Relaxed crystal structures

YGa3Ge (I4/mmm), relaxed in r2SCAN:
{"group": "I4/mmm", "cell": {"a": 4.104, "c": 23.291}, "sites": [["Y", "4e", 0, 0, 0.0942], ["Ga", "4c", 0, 0.5, 0], ["Ga", "8g", 0, 0.5, 0.1958], ["Ge", "4e", 0, 0, 0.3965]]}

YGa3Ge (C2/m), relaxed in r2SCAN:
{"group": "C2/m", "cell": {"a": 8.622, "b": 8.397, "c": 11.05, "beta": 101.22}, "sites": [["Y", "4i", 0.3389, 0, 0.3488], ["Y", "4i", 0.8355, 0, 0.3467], ["Ga", "8j", 0.2741, 0.1679, 0.0994], ["Ga", "4i", 0.9403, 0, 0.097], ["Ga", "4i", 0.6074, 0, 0.0971], ["Ga", "8j", 0.0538, 0.25, 0.2179], ["Ge", "8j", 0.1108, 0.2484, 0.4429]]}

YGa3Ge (C2/m), relaxed in r2SCAN:
{"group": "C2/m", "cell": {"a": 8.475, "b": 8.531, "c": 11.094, "beta": 101.04}, "sites": [["Y", "4i", 0.3367, 0, 0.3469], ["Y", "4i", 0.8367, 0, 0.3462], ["Ga", "8j", 0.2744, 0.1621, 0.0973], ["Ga", "4i", 0.9375, 0, 0.0979], ["Ga", "4i", 0.6121, 0, 0.0976], ["Ge", "8j", 0.056, 0.2503, 0.2221], ["Ga", "8j", 0.1113, 0.2498, 0.4453]]}

YGa3Ge (C2/m), relaxed in r2SCAN:
{"group": "C2/m", "cell": {"a": 8.353, "b": 8.206, "c": 48.044, "beta": 90.01}, "sites": [["Y", "4i", 0.3793, 0, 0.0376], ["Y", "4i", 0.8742, 0, 0.0378], ["Y", "4i", 0.3792, 0, 0.1958], ["Y", "4i", 0.8694, 0, 0.1962], ["Y", "4i", 0.126, 0, 0.2703], ["Y", "4i", 0.6249, 0, 0.2703], ["Y", "4i", 0.3754, 0, 0.3453], ["Y", "4i", 0.8756, 0, 0.3454], ["Ga", "8j", 0.1249, 0.2495, 0.0122], ["Ga", "8j", 0.129, 0.2443, 0.062], ["Ga", "8j", 0.3713, 0.2324, 0.0917], ["Ga", "4i", 0.069, 0, 0.0944], ["Ga", "4i", 0.6058, 0, 0.0917], ["Ga", "8j", 0.3784, 0.3081, 0.1415], ["Ga", "4i", 0.2232, 0, 0.1382], ["Ga", "4i", 0.5995, 0, 0.1427], ["Ga", "8j", 0.1244, 0.2371, 0.1707], ["Ga", "8j", 0.1253, 0.2498, 0.2208], ["Ga", "8j", 0.3754, 0.2499, 0.2459], ["Ga", "8j", 0.3754, 0.2504, 0.2961], ["Ga", "8j", 0.1255, 0.2497, 0.3212], ["Ga", "8j", 0.1254, 0.2516, 0.3715], ["Ge", "8j", 0.3754, 0.25, 0.3983], ["Ge", "4i", 0.3752, 0, 0.4281], ["Ge", "4i", 0.8754, 0, 0.4281], ["Ge", "4i", 0.1252, 0, 0.4565], ["Ge", "4i", 0.6253, 0, 0.4565], ["Ge", "8j", 0.125, 0.25, 0.4857]]}

Y2Ga3Ge4 (C2/m), no spin, relaxed in r2SCAN:
{"group": "C2/m", "cell": {"a": 8.184, "b": 8.396, "c": 10.751, "beta": 100.73}, "sites": [["Y", "8j", 0.0852, 0.2523, 0.3368], ["Ga", "4i", 0.8095, 0, 0.217], ["Ga", "4i", 0.8566, 0, 0.4471], ["Ge", "4i", 0.3601, 0, 0.4192], ["Ge", "8j", 0.2725, 0.2155, 0.1147], ["Ga", "4i", 0.0598, 0, 0.1133], ["Ge", "4i", 0.4881, 0, 0.1142]]}

YGa3Ge (P21/m), relaxed in r2SCAN:
{"group": "P2_1/m", "cell": {"a": 4.121, "b": 4.156, "c": 96.374, "beta": 89.99}, "sites": [["Y", "2e", 0.5002, 0.75, 0.0189], ["Y", "2e", 0.0002, 0.25, 0.098], ["Y", "2e", -0.0003, 0.75, 0.1359], ["Y", "2e", 0.5016, 0.25, 0.2152], ["Y", "2e", 0.5004, 0.75, 0.2528], ["Y", "2e", 0.5003, 0.25, 0.2904], ["Y", "2e", 0.5002, 0.75, 0.3277], ["Y", "2e", 0.5001, 0.25, 0.365], ["Ga", "2e", 1.0195, 0.25, 0.006], ["Ga", "2e", -0.0146, 0.25, 0.0308], ["Ga", "2e", 0.4966, 0.25, 0.046], ["Ga", "2e", 1.0489, 0.75, 0.0457], ["Ga", "2e", 0.996, 0.75, 0.0709], ["Ga", "2e", 0.5486, 0.25, 0.0712], ["Ga", "2e", 0.4852, 0.75, 0.0862], ["Ga", "2e", 0.5201, 0.75, 0.1109], ["Ga", "2e", 0.48, 0.25, 0.1229], ["Ga", "2e", 0.5132, 0.25, 0.1477], ["Ga", "2e", 0.0032, 0.25, 0.1629], ["Ga", "2e", 0.4572, 0.75, 0.1626], ["Ga", "2e", 0.5021, 0.75, 0.1878], ["Ga", "2e", -0.0342, 0.25, 0.1882], ["Ga", "2e", 1.0094, 0.75, 0.2032], ["Ga", "2e", -0.0003, 0.75, 0.228], ["Ga", "2e", 0.9994, 0.25, 0.2403], ["Ga", "2e", 0.0003, 0.25, 0.2653], ["Ga", "2e", 1.0009, 0.75, 0.2778], ["Ga", "2e", -0.0004, 0.75, 0.3028], ["Ga", "2e", 1.0007, 0.25, 0.3154], ["Ga", "2e", 0.0001, 0.25, 0.3405], ["Ga", "2e", 0.9998, 0.75, 0.3532], ["Ga", "2e", -0.0001, 0.75, 0.3783], ["Ge", "2e", 0.0003, 0.25, 0.3917], ["Ge", "2e", 0.5003, 0.25, 0.4065], ["Ge", "2e", 0.5002, 0.75, 0.4208], ["Ge", "2e", 0.0002, 0.75, 0.4352], ["Ge", "2e", 0.0002, 0.25, 0.4496], ["Ge", "2e", 0.5001, 0.25, 0.464], ["Ge", "2e", 0.5001, 0.75, 0.4784], ["Ge", "2e", 0, 0.75, 0.4928]]}

YGa3Ge (P21/m), relaxed in r2SCAN:
{"group": "P2_1/m", "cell": {"a": 4.506, "b": 4.176, "c": 11.083, "beta": 101.54}, "sites": [["Y", "2e", 0.5813, 0.75, 0.1604], ["Ga", "2e", -0.0471, 0.25, 0.0524], ["Ga", "2e", 0.2076, 0.25, 0.2678], ["Ga", "2e", 0.7346, 0.25, 0.389], ["Ge", "2e", 0.1116, 0.75, 0.385]]}

YGa3Ge (P21/m), no spin, relaxed in r2SCAN:
{"group": "P2_1/m", "cell": {"a": 4.365, "b": 4.263, "c": 11.067, "beta": 100.67}, "sites": [["Y", "2e", 0.5804, 0.75, 0.1622], ["Ge", "2e", -0.0499, 0.25, 0.0509], ["Ga", "2e", 0.176, 0.25, 0.2688], ["Ga", "2e", 0.7068, 0.25, 0.39], ["Ga", "2e", 0.0864, 0.75, 0.3891]]}

YGa3Ge (P-1), relaxed in r2SCAN:
{"group": "P-1", "cell": {"a": 5.871, "b": 5.886, "c": 40.048, "alpha": 87.88, "beta": 87.93, "gamma": 90.86}, "sites": [["Y", "2i", 0.7469, 0.2633, 0.0005], ["Y", "2i", 0.6984, 0.2076, 0.1903], ["Y", "2i", 0.201, 0.7012, 0.19], ["Y", "2i", 0.9309, 0.432, 0.2785], ["Y", "2i", 0.4308, 0.9309, 0.2785], ["Y", "2i", 0.888, 0.3822, 0.4566], ["Y", "2i", 0.382, 0.8883, 0.4566], ["Ga", "2i", 0.2382, 0.2196, 0.0303], ["Ga", "2i", 0.7488, 0.765, 0.0304], ["Ga", "2i", 0.8712, 0.0768, 0.0697], ["Ga", "2i", 0.504, 0.4581, 0.0635], ["Ga", "2i", 0.0136, 0.5191, 0.0633], ["Ga", "2i", 0.389, 0.9025, 0.0671], ["Ga", "2i", 0.0266, 0.9226, 0.1225], ["Ga", "2i", 0.4942, 0.4497, 0.1251], ["Ga", "2i", 0.9773, 0.4729, 0.1247], ["Ga", "2i", 0.5069, -0.0012, 0.1237], ["Ga", "2i", 0.2003, 0.2084, 0.1599], ["Ga", "2i", 0.7056, 0.7194, 0.16], ["Ga", "2i", 0.1977, 0.2024, 0.2199], ["Ga", "2i", 0.6883, 0.692, 0.2198], ["Ga", "2i", 0.9393, 0.936, 0.2489], ["Ga", "2i", 0.926, 0.9274, 0.3099], ["Ga", "2i", 0.1952, 0.1974, 0.3392], ["Ga", "2i", 0.6855, 0.1219, 0.3962], ["Ga", "2i", 0.1217, 0.6867, 0.3963], ["Ga", "2i", 0.3954, 0.3959, 0.4246], ["Ga", "2i", 0.3757, 0.376, 0.4856], ["Ge", "2i", 0.4373, 0.435, 0.2554], ["Ge", "2i", 0.6273, 0.6278, 0.3381], ["Ge", "2i", 0.1978, 0.6281, 0.3361], ["Ge", "2i", 0.6268, 0.1988, 0.3361], ["Ge", "2i", 0.1165, 0.1167, 0.3999], ["Ge", "2i", 0.6901, 0.6911, 0.3989], ["Ge", "2i", 0.8826, 0.8828, 0.4796]]}

Y2Ga4Ge3 (Cm), no spin, relaxed in r2SCAN:
{"group": "Cm", "cell": {"a": 8.161, "b": 8.308, "c": 10.894, "beta": 100.74}, "sites": [["Y", "4b", 0.085, 0.2532, 0.337], ["Y", "4b", 0.9186, 0.2524, 0.6654], ["Ga", "2a", 0.8061, 0, 0.2191], ["Ga", "2a", 0.1986, 0, 0.7842], ["Ga", "2a", 0.8599, 0, 0.4475], ["Ga", "2a", 0.1444, 0, 0.5557], ["Ge", "2a", 0.3617, 0, 0.426], ["Ge", "2a", 0.6428, 0, 0.5794], ["Ge", "4b", 0.2822, 0.2126, 0.1229], ["Ga", "2a", 0.0564, 0, 0.1061], ["Ga", "2a", 0.4996, 0, 0.1073], ["Ga", "4b", 0.7256, 0.2216, 0.8969], ["Ge", "2a", 0.9341, 0, 0.8776], ["Ge", "2a", 0.5083, 0, 0.8798]]}

YGa3Ge (P63mc), relaxed in r2SCAN:
{"group": "P6_3mc", "cell": {"a": 4.258, "c": 13.845}, "sites": [["Y", "2b", "1/3", "2/3", 0], ["Ge", "2b", "2/3", "1/3", 0.1104], ["Ga", "2a", 0, 0, 0.1727], ["Ga", "2a", 0, 0, 0.3508], ["Ga", "2b", "1/3", "2/3", 0.3857]]}

YGa3Ge (R3m), no spin, relaxed in r2SCAN:
{"group": "R3m", "cell": {"a": 4.196, "c": 21.419}, "sites": [["Y", "3a", 0, 0, 0], ["Ge", "3a", 0, 0, 0.7451], ["Ga", "3a", 0, 0, 0.4493], ["Ga", "3a", 0, 0, 0.5685], ["Ga", "3a", 0, 0, 0.249]]}

YGa3Ge (Pnma), relaxed in r2SCAN:
{"group": "Pnma", "cell": {"a": 14.76, "b": 4.281, "c": 6.72}, "sites": [["Y", "4c", 0.1104, 0.25, 0.0075], ["Ga", "4c", 0.278, 0.25, 0.3226], ["Ga", "4c", 0.2852, 0.25, 0.7112], ["Ga", "4c", 0.4519, 0.25, 0.8377], ["Ge", "4c", 0.4487, 0.25, 0.2132]]}

YGa4 (Pnma), no spin, relaxed in r2SCAN:
{"group": "Pnma", "cell": {"a": 14.898, "b": 4.289, "c": 6.56}, "sites": [["Y", "4c", 0.1104, 0.25, 0.0202], ["Ga", "4c", 0.2731, 0.25, 0.3537], ["Ga", "4c", 0.2992, 0.25, 0.7714], ["Ga", "4c", 0.4723, 0.25, 0.824], ["Ga", "4c", 0.4348, 0.25, 0.2063]]}
